Relaxed surfaces of KTlSc4Te8 (R3m)

Miller indices refer to the conventional cell with roughly a = 7.9 Å, c = 25.9 Å. A slab's termination, or an adsorbate's site, needn't be the most stable one. Unless it was free, the lattice is the bulk crystal's, which may come from another functional.

A (0001) slab (4 K, 16 Sc, 32 Te and 4 Tl atoms), relaxed in PBEsol with the first 36 atoms held:
56
Lattice="7.9105 0 0 0 13.7013 0 0 0 32.932" pbc="T T F"
Sc 1.974 3.427 12.116
Sc 5.936 3.427 12.116
Sc 0 6.847 12.116
Sc 1.981 10.278 12.116
Sc 5.929 10.278 12.116
Sc 3.955 13.697 12.116
Sc 0 0 12.151
Sc 3.955 6.851 12.151
Te 0 2.303 13.886
Te 3.955 2.284 13.877
Te 1.961 5.699 13.886
Te 5.949 5.699 13.886
Te 0 9.134 13.877
Te 3.955 9.153 13.886
Te 1.994 12.55 13.886
Te 5.916 12.55 13.886
Tl 0 4.567 16.448
Tl 3.955 11.418 16.448
K 0 0 16.484
K 3.955 6.851 16.484
Te 0 2.318 19.033
Te 3.955 2.284 19.008
Te 1.948 5.692 19.033
Te 5.962 5.692 19.033
Te 0 9.134 19.008
Te 3.955 9.168 19.033
Te 2.007 12.543 19.033
Te 5.903 12.543 19.033
Sc 1.981 1.144 20.784
Sc 5.929 1.144 20.784
Sc 0 4.567 20.819
Sc 3.955 4.563 20.784
Sc 1.974 7.994 20.784
Sc 5.936 7.994 20.784
Sc 0 11.414 20.784
Sc 3.955 11.418 20.819
K 0 8.978 8.027
Tl 0 0.12 8.229
Te 0 4.572 10.334
Te 0 11.43 10.34
Te 3.955 11.414 10.342
Te 2.004 1.167 10.356
Te 5.906 1.167 10.356
Te 3.955 4.587 10.358
Te 2.035 7.953 10.372
Te 5.876 7.953 10.372
Te 0 0.001 22.543
Te 3.955 6.849 22.549
Te 1.941 3.456 22.557
Te 5.969 3.456 22.557
Te 0 6.869 22.562
Te 1.931 10.245 22.551
Te 5.979 10.245 22.551
Te 3.955 13.689 22.582
Tl 3.955 2.403 24.638
K 3.955 11.235 24.942

A (0001) slab (2 K, 8 Sc, 16 Te and 2 Tl atoms), relaxed in PBEsol with the first 10 atoms held:
28
Lattice="7.9105 0 0 -3.9552 6.8507 0 0 0 30.3341" pbc="T T F"
Sc -1.974 3.427 12.116
Sc 1.974 3.427 12.116
Sc 0 6.847 12.116
Sc 0 0 12.151
Te 0 2.303 13.886
Te 3.955 2.284 13.877
Te -1.961 5.699 13.886
Te 1.961 5.699 13.886
Tl 0 4.567 16.448
K 0 0 16.484
K 3.955 2.284 8.042
Tl 0 0 8.29
Te 0 4.567 10.342
Te 1.971 1.138 10.358
Te 5.94 1.138 10.358
Te 3.955 4.575 10.358
Te 3.955 2.284 18.923
Te 0 2.321 18.976
Te -1.945 5.69 18.976
Te 1.945 5.69 18.976
Sc 2 1.155 20.731
Sc 5.91 1.155 20.731
Sc 3.955 4.541 20.731
Sc 0 4.567 20.789
Te 0 0 22.475
Te 3.955 0.016 22.529
Te 1.991 3.417 22.529
Te 5.919 3.417 22.529

A (10-17) slab (4 K, 16 Sc, 32 Te and 4 Tl atoms), relaxed in PBEsol with the first 21 atoms held:
56
Lattice="7.9105 0 0 -3.9552 18.184 0 0 0 29.056" pbc="T T F"
Tl 0 10.091 12.598
Te 3.955 4.838 12.665
Te 0 4.851 12.682
Te -2.007 16.357 13.056
Te 2.007 16.357 13.056
Sc 1.981 3.006 13.684
Sc 5.929 3.006 13.684
Te 1.961 7.874 14.311
Te 5.949 7.874 14.311
Te 0 1.139 14.665
Te 3.955 1.157 14.703
K 0 14.123 14.745
Sc 0 6.022 15.32
Sc 3.955 6.035 15.288
Te 0 10.86 15.931
Te 3.955 10.873 15.948
Tl 3.955 16.113 15.864
Te 2.007 4.195 16.322
Te 5.903 4.195 16.322
Sc 1.974 9.028 16.95
Sc 5.936 9.028 16.95
Te -2.026 13.806 7.905
Te 2.026 13.806 7.905
Sc 0 12.112 9.028
Sc 3.955 12.086 9.214
Te 0 17.011 9.439
Te 3.955 17 9.386
Tl 3.955 3.729 9.632
Te -1.913 10.16 9.733
Te 1.913 10.16 9.733
Sc -1.996 15.158 10.409
Sc 1.996 15.158 10.409
Te 1.935 1.805 11.031
Te 5.976 1.805 11.031
K 3.955 8.134 11.48
Te 0 13.362 11.536
Te 3.955 13.431 11.695
Sc 3.955 18.145 12.014
Sc 3.955 0.009 12.056
Te -2.023 13.805 17.439
Te 2.023 13.805 17.439
K 0 1.924 17.963
Te 0 7.178 17.96
Te 3.955 7.222 17.979
Sc 3.955 12.023 18.607
Sc 0 12.074 18.589
Tl 3.955 4.21 18.804
Te 3.955 17.034 19.173
Te 0 17.186 19.523
Te -1.928 10.179 19.576
Te 1.928 10.179 19.576
Sc -1.924 15.178 19.89
Sc 1.924 15.178 19.89
Te 0 13.4 21.116
Te 3.955 13.518 21.127
K 3.955 10.382 22.247
